Relaxed structures from a DFT study of Ta on Mo's site beside an adatom of H in free-standing monolayer 2H-MoTe2

They can include metastable forms and reference structures, such as a clean host or a free molecule. Learned potentials proposed many of the starting structures, and made any amorphous part.

A slab (HMo35TaTe72, charge +2), relaxed in r2SCAN+rVV10:
109
Lattice="21.2375 0 0 -10.6187 18.3922 0 0 0 20" pbc="T T F"
Te 10.621 2.043 8.144
Te 8.852 5.111 8.146
Te 12.394 5.11 8.147
Te -3.536 8.175 8.146
Te 3.545 8.177 8.144
Te 7.087 8.174 8.145
Te 10.622 8.171 8.144
Te 14.158 8.176 8.145
Te -5.305 11.234 8.146
Te -1.768 11.242 8.144
Te 1.776 11.24 8.145
Te 5.311 11.233 8.144
Te -3.533 14.304 8.149
Te 0.002 14.301 8.142
Te -1.766 17.372 8.148
Te 1.774 17.371 8.148
Te 3.537 2.042 8.186
Te 7.086 2.046 8.152
Te 14.161 2.047 8.153
Te 17.711 2.04 8.187
Te 0.003 2.078 8.199
Te -1.773 5.121 8.155
Te 1.782 5.118 8.161
Te 5.314 5.102 8.159
Te 15.93 5.103 8.157
Te 0.003 8.169 8.157
Te 8.855 11.24 8.156
Te 12.391 11.238 8.154
Te -7.079 14.3 8.175
Te 3.542 14.306 8.151
Te 7.085 14.298 8.173
Te 10.622 14.306 8.18
Te -8.815 17.356 8.186
Te -5.298 17.371 8.165
Te 5.301 17.368 8.157
Te 8.821 17.357 8.191
Mo 10.624 -0.001 9.944
Mo 8.859 3.069 9.947
Mo 12.384 3.065 9.946
Mo 7.082 6.135 9.947
Mo 10.624 6.128 9.944
Mo 14.163 6.138 9.946
Mo -5.306 9.19 9.945
Mo -1.769 9.204 9.945
Mo 1.776 9.2 9.945
Mo 5.315 9.191 9.945
Mo 8.857 9.194 9.947
Mo 12.386 9.192 9.947
Mo -3.538 12.26 9.946
Mo 0.004 12.257 9.942
Mo 3.546 12.261 9.945
Mo -1.76 15.326 9.945
Mo 1.764 15.324 9.945
Mo 7.092 0.005 9.954
Mo 14.157 0.005 9.953
Mo -1.786 3.12 9.986
Mo 1.795 3.108 9.988
Mo 5.323 3.058 9.964
Mo 15.926 3.06 9.963
Mo -3.542 6.14 9.953
Mo 0.002 6.124 9.96
Mo 3.551 6.147 9.954
Mo -7.067 12.243 9.954
Mo 7.07 12.242 9.954
Mo 10.627 12.252 9.964
Mo -5.289 15.321 9.96
Mo 5.302 15.326 9.959
Mo 8.851 15.302 9.988
Mo 12.391 15.307 9.989
Ta -10.609 18.379 10.039
Mo -7.04 18.389 9.988
Mo 7.033 18.383 9.986
Te 10.621 2.042 11.746
Te 5.323 5.115 11.749
Te 8.855 5.113 11.744
Te 12.391 5.111 11.743
Te 15.922 5.116 11.749
Te -3.538 8.186 11.748
Te 0.003 8.185 11.743
Te 7.087 8.175 11.745
Te 10.622 8.167 11.746
Te 14.159 8.176 11.745
Te -5.296 11.227 11.749
Te -1.765 11.243 11.744
Te 1.774 11.241 11.743
Te 0.003 14.298 11.745
Te 3.528 14.298 11.748
Te -1.755 17.368 11.746
Te 1.764 17.367 11.745
Te 7.102 2.047 11.755
Te 14.145 2.047 11.753
Te 3.563 2.057 11.777
Te 17.685 2.054 11.773
Te 0.002 2.206 11.808
Te -1.785 5.16 11.777
Te 1.794 5.157 11.773
Te 3.547 8.188 11.75
Te 5.303 11.226 11.75
Te 8.848 11.226 11.752
Te 12.399 11.224 11.754
Te -7.05 14.27 11.76
Te -3.519 14.296 11.751
Te 7.057 14.269 11.761
Te 10.621 14.275 11.784
Te -8.703 17.292 11.822
Te 8.711 17.294 11.815
Te -5.257 17.362 11.769
Te 5.261 17.359 11.774
H -10.601 18.388 11.858

A slab (HMo35TaTe72, charge +2), relaxed in r2SCAN+rVV10:
109
Lattice="21.2375 0 0 -10.6187 18.3922 0 0 0 20" pbc="T T F"
Te 3.545 2.045 8.164
Te 7.088 2.042 8.166
Te 10.626 2.044 8.183
Te 14.166 2.039 8.21
Te -0.004 2.079 8.156
Te -1.771 5.112 8.189
Te 1.78 5.103 8.183
Te 5.321 5.108 8.158
Te 8.86 5.106 8.163
Te 12.391 5.099 8.181
Te 15.924 5.103 8.192
Te -3.535 8.166 8.172
Te 0.006 8.174 8.154
Te 3.551 8.173 8.155
Te 7.086 8.165 8.161
Te 10.623 8.168 8.171
Te 14.163 8.164 8.168
Te -5.302 11.23 8.169
Te -1.758 11.232 8.156
Te 1.777 11.232 8.159
Te 5.318 11.235 8.17
Te 8.853 11.238 8.179
Te 12.394 11.229 8.163
Te -7.059 14.283 8.154
Te -3.527 14.297 8.16
Te 0.01 14.304 8.172
Te 3.549 14.301 8.189
Te 7.07 14.294 8.185
Te 10.621 14.307 8.199
Te -8.813 17.341 8.165
Te -5.295 17.368 8.175
Te -1.755 17.367 8.157
Te 1.771 17.369 8.185
Te 17.699 2.03 8.266
Te 5.304 17.371 8.258
Te 8.812 17.358 8.254
Ta 0.055 0.04 10.009
Mo 3.558 0.015 9.97
Mo 14.121 -0.002 10.018
Mo 1.784 3.046 9.979
Mo -1.746 3.091 10.012
Mo 5.313 3.068 9.962
Mo 8.847 3.071 9.968
Mo 12.392 3.063 9.992
Mo 15.915 3.087 10.02
Mo -3.542 6.134 9.983
Mo 3.562 6.139 9.959
Mo 7.09 6.121 9.961
Mo 10.621 6.126 9.97
Mo 14.15 6.133 9.98
Mo 0.007 6.151 9.969
Mo -5.305 9.188 9.966
Mo -1.759 9.195 9.961
Mo 1.777 9.186 9.956
Mo 5.318 9.19 9.961
Mo 8.846 9.187 9.966
Mo 12.399 9.191 9.967
Mo 3.539 12.243 9.969
Mo 10.639 12.249 9.974
Mo -3.521 12.252 9.958
Mo 0.008 12.253 9.959
Mo 7.079 12.257 9.982
Mo 14.158 12.255 9.964
Mo -8.794 15.288 9.979
Mo -5.301 15.305 9.961
Mo -1.768 15.329 9.962
Mo 1.772 15.322 9.98
Mo 5.314 15.297 10.013
Mo 8.822 15.26 10.014
Mo -3.511 18.384 9.962
Mo -0.005 18.385 9.976
Mo 7.047 18.386 10.11
Te 3.561 2.046 11.774
Te 7.083 2.04 11.76
Te 10.605 2.043 11.773
Te 0.029 2.096 11.846
Te 14.136 2.054 11.812
Te 17.708 2.184 11.822
Te 1.791 5.118 11.753
Te 5.32 5.11 11.762
Te 8.851 5.109 11.77
Te 12.38 5.115 11.78
Te -1.751 5.158 11.786
Te 15.915 5.151 11.797
Te -3.53 8.187 11.768
Te 0.012 8.186 11.766
Te 3.548 8.174 11.76
Te 7.081 8.163 11.762
Te 10.621 8.172 11.763
Te 14.162 8.18 11.772
Te -5.297 11.235 11.755
Te -1.759 11.234 11.761
Te 1.768 11.221 11.761
Te 5.308 11.218 11.768
Te 8.859 11.223 11.766
Te 12.403 11.224 11.771
Te -7.043 14.276 11.781
Te -3.527 14.293 11.76
Te -0.008 14.291 11.762
Te 3.516 14.261 11.785
Te 7.07 14.256 11.822
Te 10.654 14.274 11.779
Te -8.768 17.331 11.804
Te 5.165 17.286 11.831
Te 8.948 17.283 11.831
Te -5.285 17.364 11.752
Te -1.771 17.36 11.774
Te 1.722 17.353 11.797
H 7.033 18.373 11.839

A slab (HMo35TaTe72, charge +2, net moment 2 μB), relaxed in r2SCAN+rVV10:
109
Lattice="21.2375 0 0 -10.6187 18.3922 0 0 0 20" pbc="T T F"
Te 10.62 2.047 8.145
Te 8.85 5.111 8.149
Te 12.389 5.111 8.149
Te -3.54 8.179 8.147
Te 3.544 8.179 8.149
Te 7.082 8.176 8.146
Te 10.619 8.176 8.148
Te 14.157 8.176 8.143
Te -5.307 11.239 8.147
Te -1.766 11.243 8.144
Te 1.771 11.243 8.146
Te 0.002 14.306 8.146
Te -1.765 17.373 8.149
Te 3.536 2.042 8.186
Te 7.079 2.048 8.157
Te 14.161 2.048 8.157
Te 17.705 2.043 8.187
Te 0.002 2.082 8.193
Te -1.774 5.119 8.161
Te 1.778 5.119 8.164
Te 5.313 5.109 8.158
Te 15.928 5.109 8.155
Te 0.003 8.176 8.156
Te 5.31 11.239 8.15
Te 8.853 11.242 8.16
Te 12.386 11.242 8.156
Te -7.074 14.298 8.165
Te -3.538 14.307 8.155
Te 3.543 14.308 8.159
Te 7.077 14.299 8.166
Te 10.62 14.314 8.187
Te -8.817 17.354 8.191
Te -5.299 17.374 8.165
Te 1.768 17.373 8.15
Te 5.301 17.373 8.164
Te 8.819 17.354 8.195
Mo 10.62 0.007 9.947
Mo 8.855 3.067 9.949
Mo 12.384 3.066 9.948
Mo 7.084 6.138 9.949
Mo 10.619 6.133 9.946
Mo 14.158 6.138 9.947
Mo -1.771 9.205 9.946
Mo 1.775 9.205 9.948
Mo 5.315 9.197 9.948
Mo 8.848 9.193 9.95
Mo 12.392 9.194 9.948
Mo 15.925 9.196 9.945
Mo -3.534 12.259 9.947
Mo 0.002 12.264 9.945
Mo 3.538 12.257 9.95
Mo -1.762 15.328 9.948
Mo 1.764 15.329 9.949
Ta 0.004 0.002 10.038
Mo 3.579 0 9.989
Mo 7.095 0.003 9.955
Mo 14.148 0.002 9.956
Mo 17.656 -0.001 9.989
Mo -1.787 3.107 9.987
Mo 1.792 3.104 9.988
Mo 5.316 3.069 9.965
Mo 15.924 3.072 9.964
Mo -3.544 6.143 9.953
Mo 0.001 6.137 9.96
Mo 3.547 6.145 9.956
Mo -7.072 12.251 9.954
Mo 7.073 12.253 9.958
Mo 10.622 12.258 9.966
Mo -8.826 15.297 9.989
Mo -5.302 15.325 9.961
Mo 5.308 15.329 9.964
Mo 8.829 15.293 9.991
Te 10.62 2.047 11.75
Te 8.854 5.113 11.746
Te 12.387 5.113 11.744
Te -3.543 8.189 11.747
Te 0.001 8.192 11.747
Te 10.621 8.173 11.746
Te 14.159 8.176 11.748
Te -5.299 11.232 11.748
Te -1.765 11.243 11.747
Te 1.768 11.244 11.749
Te -3.524 14.299 11.749
Te 0.001 14.303 11.749
Te 3.528 14.3 11.75
Te -1.756 17.369 11.75
Te 7.094 2.049 11.754
Te 14.146 2.05 11.753
Te 3.561 2.057 11.779
Te 17.679 2.059 11.776
Te 0.001 2.208 11.813
Te 5.321 5.121 11.753
Te 15.92 5.123 11.752
Te -1.786 5.159 11.772
Te 1.789 5.158 11.772
Te 3.545 8.189 11.751
Te 7.082 8.176 11.751
Te 5.303 11.232 11.752
Te 8.847 11.228 11.754
Te 12.395 11.227 11.754
Te -7.046 14.268 11.77
Te 7.05 14.269 11.775
Te 10.621 14.284 11.779
Te -8.705 17.291 11.817
Te 8.71 17.294 11.814
Te -5.259 17.365 11.77
Te 1.758 17.371 11.75
Te 5.262 17.366 11.775
H -10.604 18.389 11.857

A slab (HMo35TaTe72, charge +2), relaxed in r2SCAN+rVV10:
109
Lattice="21.2375 0 0 -10.6187 18.3922 0 0 0 20" pbc="T T F"
Te 3.553 2.044 7.505
Te 7.092 2.044 7.507
Te 10.619 2.044 7.509
Te 14.163 2.04 7.535
Te 0.006 2.104 7.46
Te 17.688 2.061 7.506
Te -1.776 5.119 7.519
Te 1.785 5.112 7.525
Te 5.321 5.11 7.506
Te 8.86 5.109 7.503
Te 12.39 5.105 7.51
Te 15.92 5.117 7.508
Te -3.535 8.175 7.509
Te 0.005 8.177 7.503
Te 3.547 8.179 7.503
Te 7.085 8.165 7.51
Te 10.622 8.167 7.508
Te 14.165 8.172 7.508
Te -5.3 11.233 7.508
Te -1.759 11.239 7.507
Te 1.776 11.234 7.508
Te 5.31 11.227 7.505
Te 8.854 11.236 7.535
Te 12.398 11.218 7.507
Te -7.069 14.285 7.521
Te -3.528 14.297 7.503
Te 0.004 14.303 7.507
Te 3.557 14.308 7.539
Te 7.07 14.273 7.489
Te 10.635 14.276 7.505
Te -8.788 17.336 7.457
Te -5.294 17.373 7.525
Te -1.757 17.365 7.503
Te 1.766 17.368 7.507
Te 5.282 17.368 7.487
Te 8.836 17.356 7.624
Mo 3.532 0.013 9.312
Mo 7.108 0.002 9.307
Mo 10.624 -0.001 9.308
Ta 0.178 0.093 9.312
Mo 17.547 0.058 9.329
Mo 1.784 3.043 9.312
Mo 5.317 3.063 9.307
Mo 8.85 3.074 9.307
Mo 12.381 3.065 9.311
Mo 15.949 3.088 9.318
Mo 19.463 3.069 9.316
Mo 0.001 6.142 9.308
Mo 3.562 6.146 9.307
Mo 7.092 6.117 9.307
Mo 10.624 6.127 9.308
Mo 14.155 6.133 9.31
Mo 17.685 6.132 9.31
Mo -5.302 9.194 9.307
Mo -1.763 9.198 9.306
Mo 1.775 9.188 9.306
Mo 5.315 9.192 9.308
Mo 8.851 9.18 9.311
Mo 12.394 9.181 9.309
Mo 3.548 12.239 9.31
Mo 14.16 12.238 9.31
Mo -3.53 12.256 9.306
Mo 0.01 12.261 9.306
Mo 7.055 12.26 9.318
Mo 10.655 12.257 9.318
Mo 8.833 15.159 9.329
Mo -5.291 15.312 9.308
Mo -1.768 15.325 9.306
Mo 1.76 15.335 9.31
Mo 12.391 15.315 9.315
Mo 5.361 15.351 9.318
Mo 3.534 18.363 9.318
Te 8.833 17.354 10.861
Te 3.558 2.047 11.115
Te 7.092 2.044 11.106
Te 10.615 2.043 11.108
Te 14.155 2.045 11.097
Te 17.687 2.081 11.135
Te -1.774 5.127 11.103
Te 1.788 5.117 11.092
Te 5.321 5.11 11.107
Te 8.858 5.108 11.111
Te 12.388 5.108 11.109
Te 15.919 5.127 11.117
Te -3.533 8.178 11.106
Te 0.004 8.179 11.11
Te 3.546 8.177 11.111
Te 7.083 8.162 11.107
Te 10.623 8.165 11.11
Te 14.166 8.173 11.109
Te -5.297 11.233 11.107
Te -1.76 11.239 11.105
Te 1.772 11.232 11.107
Te 5.303 11.219 11.119
Te 8.854 11.227 11.096
Te 12.406 11.212 11.117
Te -7.061 14.283 11.1
Te -3.527 14.296 11.11
Te 0 14.301 11.107
Te 3.548 14.303 11.086
Te 10.652 14.265 11.135
Te -5.288 17.372 11.091
Te -1.759 17.364 11.11
Te 1.755 17.365 11.118
Te 0.011 2.115 11.167
Te 7.054 14.257 11.153
Te -8.775 17.335 11.169
Te 5.261 17.361 11.155
H 8.744 17.306 12.543

A slab (HMo35TaTe72), relaxed in r2SCAN+rVV10:
109
Lattice="21.2375 0 0 -10.6187 18.3922 0 0 0 20" pbc="T T F"
Te -1.77 11.239 8.15
Te -1.768 17.369 8.15
Te 3.532 2.039 8.188
Te 7.076 2.044 8.159
Te 10.618 2.043 8.152
Te 14.159 2.044 8.159
Te 17.703 2.039 8.19
Te -0.001 2.076 8.19
Te -1.776 5.114 8.169
Te 1.774 5.114 8.169
Te 5.309 5.105 8.16
Te 8.848 5.108 8.15
Te 12.387 5.108 8.151
Te 15.927 5.105 8.16
Te -3.541 8.176 8.15
Te -0.001 8.173 8.157
Te 3.54 8.176 8.15
Te 7.079 8.173 8.152
Te 10.618 8.173 8.151
Te 14.157 8.173 8.151
Te -5.309 11.237 8.151
Te 1.769 11.239 8.15
Te 5.307 11.237 8.151
Te 8.851 11.24 8.16
Te 12.385 11.24 8.16
Te -7.078 14.297 8.169
Te -3.541 14.305 8.157
Te -0.001 14.304 8.15
Te 3.539 14.305 8.157
Te 7.076 14.297 8.17
Te 10.618 14.312 8.191
Te -8.821 17.353 8.189
Te -5.303 17.371 8.17
Te 1.767 17.369 8.151
Te 5.302 17.371 8.171
Te 8.819 17.352 8.189
Mo 8.85 3.067 9.947
Mo 12.385 3.067 9.948
Mo 7.082 6.131 9.947
Mo 10.618 6.13 9.945
Mo 14.154 6.131 9.947
Mo -5.309 9.196 9.946
Mo -1.772 9.199 9.947
Mo 1.771 9.199 9.947
Mo 5.307 9.196 9.946
Mo 8.848 9.192 9.948
Mo 12.388 9.192 9.948
Mo -3.538 12.258 9.947
Mo -0.001 12.26 9.944
Mo 3.536 12.258 9.947
Mo -1.767 15.326 9.947
Mo 1.766 15.326 9.947
Mo -0.001 18.39 9.946
Mo 7.095 -0.001 9.954
Mo 14.141 -0.001 9.955
Mo -1.786 3.096 9.985
Mo 1.785 3.095 9.985
Mo 5.314 3.067 9.963
Mo 15.921 3.067 9.964
Mo -3.547 6.144 9.954
Mo -0.001 6.14 9.96
Mo 3.546 6.144 9.954
Mo -7.072 12.247 9.954
Mo 7.07 12.247 9.955
Mo 10.617 12.253 9.964
Mo -8.829 15.298 9.986
Mo -5.302 15.32 9.96
Mo 5.299 15.32 9.961
Mo 8.828 15.298 9.987
Mo -7.046 18.39 9.986
Mo 7.045 18.389 9.987
Ta 10.617 18.389 10.03
Te 7.091 2.045 11.749
Te 10.618 2.043 11.74
Te 14.144 2.046 11.749
Te 5.317 5.118 11.748
Te 8.851 5.11 11.742
Te 12.385 5.11 11.741
Te 15.919 5.118 11.748
Te -3.543 8.185 11.746
Te -0.001 8.188 11.746
Te 3.542 8.185 11.746
Te 7.078 8.173 11.741
Te 10.618 8.17 11.741
Te 14.157 8.173 11.741
Te -5.301 11.23 11.746
Te -1.768 11.24 11.741
Te 1.766 11.24 11.741
Te 5.299 11.23 11.746
Te 8.844 11.226 11.75
Te 12.392 11.226 11.749
Te -3.528 14.297 11.746
Te -0.001 14.301 11.741
Te 3.526 14.297 11.747
Te -1.759 17.366 11.746
Te 1.757 17.366 11.746
Te 3.557 2.054 11.771
Te 17.679 2.054 11.771
Te -0.001 2.196 11.808
Te -1.787 5.15 11.763
Te 1.785 5.15 11.763
Te -7.051 14.268 11.764
Te 7.05 14.268 11.764
Te 10.618 14.283 11.771
Te -8.713 17.292 11.81
Te 8.71 17.29 11.812
Te -5.265 17.363 11.762
Te 5.263 17.363 11.763
H 10.609 18.372 11.85

A slab (HMo35TaTe72), relaxed in r2SCAN+rVV10:
109
Lattice="21.2375 0 0 -10.6187 18.3922 0 0 0 20" pbc="T T F"
Te 3.54 2.045 8.186
Te 7.08 2.044 8.179
Te 10.617 2.044 8.187
Te 14.158 2.041 8.198
Te 0 2.085 8.176
Te -1.768 5.127 8.182
Te 1.779 5.12 8.181
Te 5.311 5.11 8.18
Te 8.846 5.109 8.18
Te 12.385 5.107 8.185
Te 15.929 5.108 8.192
Te -3.538 8.178 8.182
Te 0.004 8.181 8.179
Te 3.542 8.177 8.177
Te 7.077 8.172 8.181
Te 10.617 8.173 8.18
Te 14.159 8.175 8.179
Te -5.303 11.237 8.178
Te -1.767 11.24 8.179
Te 1.769 11.236 8.18
Te 5.308 11.234 8.185
Te 8.845 11.236 8.183
Te 12.39 11.237 8.179
Te -7.068 14.295 8.178
Te -3.533 14.302 8.18
Te 0.001 14.302 8.186
Te 3.534 14.294 8.188
Te 7.071 14.296 8.198
Te 10.618 14.306 8.198
Te -8.812 17.349 8.161
Te -5.296 17.368 8.176
Te -1.769 17.367 8.177
Te 1.762 17.367 8.191
Te 8.809 17.357 8.223
Te 17.705 2.03 8.257
Te 5.301 17.365 8.251
Ta 0.03 0.005 10
Mo 14.122 0.005 10.006
Mo -1.755 3.118 10.002
Mo 1.784 3.091 9.982
Mo 5.315 3.069 9.974
Mo 8.847 3.067 9.976
Mo 12.387 3.064 9.986
Mo 15.908 3.078 10.004
Mo -3.537 6.143 9.982
Mo 0.006 6.146 9.977
Mo 3.545 6.142 9.975
Mo 7.079 6.131 9.975
Mo 10.615 6.13 9.975
Mo 14.154 6.136 9.978
Mo -5.308 9.197 9.974
Mo -1.766 9.201 9.976
Mo 1.774 9.197 9.975
Mo 5.308 9.192 9.977
Mo 8.846 9.192 9.975
Mo 12.389 9.193 9.972
Mo 10.619 12.247 9.976
Mo -7.07 12.253 9.973
Mo -3.534 12.259 9.975
Mo 0.001 12.256 9.977
Mo 3.533 12.251 9.98
Mo 7.073 12.251 9.986
Mo -8.823 15.304 9.979
Mo -5.299 15.322 9.974
Mo -1.768 15.327 9.977
Mo 1.768 15.32 9.985
Mo 5.291 15.291 10.005
Mo 8.834 15.289 10.005
Mo -7.048 18.39 9.974
Mo -3.529 18.39 9.973
Mo -0.01 18.389 9.979
Mo 7.056 18.375 10.091
Te 3.547 2.043 11.766
Te 7.078 2.043 11.769
Te 10.608 2.045 11.773
Te 0.022 2.097 11.813
Te 14.137 2.055 11.799
Te 17.708 2.174 11.796
Te 1.782 5.126 11.774
Te 5.311 5.11 11.77
Te 8.846 5.11 11.771
Te 12.381 5.116 11.772
Te 15.918 5.141 11.781
Te -1.757 5.158 11.789
Te -3.538 8.187 11.773
Te 0.005 8.184 11.772
Te 3.541 8.175 11.774
Te 7.079 8.171 11.772
Te 10.618 8.174 11.769
Te 14.156 8.181 11.77
Te -5.305 11.238 11.771
Te -1.769 11.239 11.774
Te 1.765 11.23 11.775
Te 5.305 11.226 11.776
Te 8.851 11.228 11.774
Te 12.394 11.233 11.768
Te -7.061 14.291 11.773
Te -3.536 14.302 11.771
Te -0.008 14.298 11.774
Te 3.512 14.269 11.791
Te 7.072 14.271 11.799
Te 10.644 14.279 11.773
Te -8.777 17.342 11.804
Te 5.174 17.293 11.806
Te 8.949 17.28 11.839
Te -5.293 17.368 11.77
Te -1.777 17.368 11.775
Te 1.727 17.361 11.788
H 7.09 18.349 11.821

A slab (HMo35TaTe72), relaxed in r2SCAN+rVV10:
109
Lattice="21.2375 0 0 -10.6187 18.3922 0 0 0 20" pbc="T T F"
Te 3.532 2.039 7.537
Te 7.079 2.043 7.506
Te 10.615 2.044 7.507
Te 14.156 2.042 7.535
Te 0.008 2.113 7.463
Te 17.685 2.065 7.503
Te -1.776 5.118 7.53
Te 1.778 5.129 7.502
Te 5.309 5.108 7.505
Te 8.847 5.107 7.515
Te 12.384 5.108 7.508
Te 15.921 5.117 7.509
Te -3.54 8.179 7.505
Te 0 8.18 7.505
Te 3.54 8.179 7.512
Te 7.078 8.171 7.506
Te 10.616 8.17 7.507
Te 14.158 8.174 7.517
Te -5.304 11.236 7.504
Te -1.767 11.241 7.514
Te 1.77 11.241 7.504
Te 5.304 11.23 7.503
Te 8.847 11.238 7.533
Te 12.392 11.229 7.508
Te -7.074 14.295 7.529
Te -3.534 14.302 7.505
Te 0.002 14.304 7.504
Te 3.546 14.308 7.533
Te 7.067 14.279 7.492
Te 10.631 14.283 7.502
Te -8.785 17.342 7.462
Te -5.287 17.367 7.502
Te -1.766 17.368 7.513
Te 1.759 17.37 7.504
Te 5.281 17.372 7.493
Te 8.834 17.362 7.61
Mo 7.086 0.001 9.304
Mo 10.622 0.002 9.305
Ta 0.151 0.087 9.305
Mo 17.563 0.061 9.321
Mo 1.755 3.11 9.309
Mo 5.321 3.072 9.305
Mo 8.847 3.058 9.304
Mo 12.373 3.071 9.308
Mo 15.939 3.085 9.314
Mo 19.452 3.06 9.312
Mo 0.015 6.146 9.306
Mo 3.544 6.136 9.304
Mo 7.072 6.132 9.304
Mo 10.621 6.132 9.305
Mo 14.152 6.125 9.307
Mo 17.68 6.149 9.308
Mo -5.3 9.201 9.305
Mo -1.769 9.193 9.304
Mo 1.765 9.204 9.303
Mo 5.313 9.197 9.304
Mo 8.846 9.179 9.307
Mo 12.381 9.193 9.306
Mo 3.542 12.243 9.306
Mo 14.165 12.236 9.307
Mo -3.542 12.263 9.304
Mo 0.009 12.266 9.303
Mo 7.046 12.261 9.312
Mo 10.642 12.26 9.313
Mo 8.834 15.179 9.32
Mo -5.288 15.332 9.306
Mo -1.765 15.318 9.304
Mo 1.755 15.337 9.306
Mo 5.34 15.344 9.311
Mo 12.376 15.316 9.311
Mo -7.048 18.357 9.309
Mo 3.523 18.363 9.313
Te 8.83 17.359 10.856
Te 3.536 2.042 11.078
Te 7.079 2.043 11.103
Te 10.612 2.043 11.104
Te 14.148 2.045 11.089
Te 17.684 2.082 11.128
Te -1.774 5.124 11.087
Te 1.78 5.134 11.11
Te 5.309 5.109 11.102
Te 8.846 5.107 11.093
Te 12.383 5.11 11.105
Te 15.919 5.125 11.11
Te -3.538 8.182 11.106
Te 0.001 8.182 11.103
Te 3.539 8.178 11.095
Te 7.076 8.168 11.103
Te 10.617 8.168 11.104
Te 14.159 8.175 11.094
Te -5.301 11.236 11.106
Te -1.767 11.241 11.093
Te 1.768 11.24 11.103
Te 5.297 11.223 11.111
Te 8.846 11.23 11.088
Te 12.398 11.224 11.109
Te -7.068 14.293 11.086
Te -3.532 14.301 11.103
Te 0 14.302 11.104
Te 3.54 14.304 11.082
Te 7.052 14.266 11.135
Te 10.645 14.274 11.127
Te -5.282 17.366 11.11
Te -1.767 17.367 11.095
Te 1.75 17.367 11.112
Te 5.262 17.365 11.136
Te 0.012 2.12 11.155
Te -8.776 17.342 11.155
H 8.729 17.298 12.538

A slab (HMo35TaTe72), relaxed in r2SCAN+rVV10:
109
Lattice="21.2375 0 0 -10.6187 18.3922 0 0 0 20" pbc="T T F"
Te -1.768 11.236 8.15
Te 1.772 11.236 8.149
Te 0.002 14.301 8.15
Te 3.535 2.036 8.192
Te 7.079 2.042 8.161
Te 10.621 2.041 8.152
Te 14.163 2.042 8.16
Te 17.706 2.036 8.189
Te 0.002 2.074 8.19
Te -1.773 5.11 8.171
Te 1.777 5.111 8.17
Te 5.312 5.102 8.161
Te 8.851 5.105 8.152
Te 12.39 5.105 8.151
Te 15.93 5.102 8.16
Te -3.538 8.173 8.15
Te 0.002 8.17 8.157
Te 3.543 8.172 8.151
Te 7.082 8.17 8.152
Te 10.621 8.17 8.151
Te 14.16 8.17 8.152
Te -5.306 11.234 8.15
Te 5.31 11.234 8.151
Te 8.854 11.237 8.161
Te 12.388 11.237 8.16
Te -7.075 14.294 8.171
Te -3.538 14.302 8.157
Te 3.542 14.302 8.157
Te 7.079 14.294 8.17
Te 10.621 14.309 8.19
Te -8.817 17.35 8.189
Te 8.822 17.35 8.191
Te -5.3 17.369 8.17
Te -1.765 17.367 8.151
Te 1.77 17.366 8.15
Te 5.305 17.368 8.17
Mo 8.854 3.063 9.948
Mo 12.388 3.064 9.948
Mo 7.084 6.128 9.948
Mo 10.621 6.127 9.945
Mo 14.157 6.128 9.948
Mo -5.306 9.193 9.946
Mo -1.769 9.195 9.947
Mo 1.773 9.196 9.947
Mo 5.311 9.193 9.946
Mo 8.852 9.189 9.948
Mo 12.39 9.189 9.948
Mo -3.536 12.255 9.947
Mo 0.002 12.258 9.944
Mo 3.54 12.254 9.947
Mo -1.764 15.322 9.947
Mo 1.768 15.323 9.947
Mo 0.002 18.387 9.946
Mo -1.783 3.091 9.987
Mo 1.786 3.093 9.987
Mo 5.318 3.065 9.965
Mo 15.925 3.065 9.964
Mo -3.545 6.141 9.954
Mo 0.003 6.137 9.961
Mo 3.549 6.141 9.955
Mo -7.069 12.243 9.954
Mo 7.073 12.244 9.954
Mo 10.621 12.251 9.964
Mo -8.828 15.295 9.987
Mo -5.298 15.318 9.961
Mo 5.303 15.318 9.96
Mo 8.831 15.294 9.987
Ta -10.615 18.389 10.03
Mo -7.043 18.385 9.987
Mo -3.521 18.388 9.955
Mo 3.526 18.388 9.954
Mo 7.047 18.387 9.986
Te 7.094 2.042 11.75
Te 10.621 2.04 11.741
Te 14.148 2.042 11.749
Te 5.32 5.115 11.75
Te 8.854 5.107 11.742
Te 12.388 5.107 11.742
Te 15.922 5.115 11.749
Te -3.54 8.183 11.746
Te 0.002 8.185 11.746
Te 3.545 8.183 11.746
Te 7.081 8.171 11.741
Te 10.621 8.167 11.742
Te 14.16 8.17 11.741
Te -5.298 11.227 11.746
Te -1.765 11.237 11.741
Te 1.769 11.237 11.741
Te 5.302 11.227 11.746
Te 8.847 11.224 11.749
Te 12.395 11.223 11.749
Te -3.525 14.294 11.746
Te 0.002 14.298 11.741
Te 3.529 14.294 11.746
Te -1.755 17.363 11.746
Te 1.76 17.363 11.746
Te 3.56 2.051 11.772
Te 17.681 2.05 11.772
Te 0.001 2.197 11.811
Te -1.784 5.148 11.763
Te 1.789 5.148 11.764
Te -7.049 14.265 11.763
Te 7.053 14.266 11.764
Te 10.62 14.28 11.772
Te -8.71 17.287 11.812
Te 8.717 17.29 11.809
Te -5.261 17.36 11.764
Te 5.267 17.36 11.763
H 0.017 -0.001 11.851
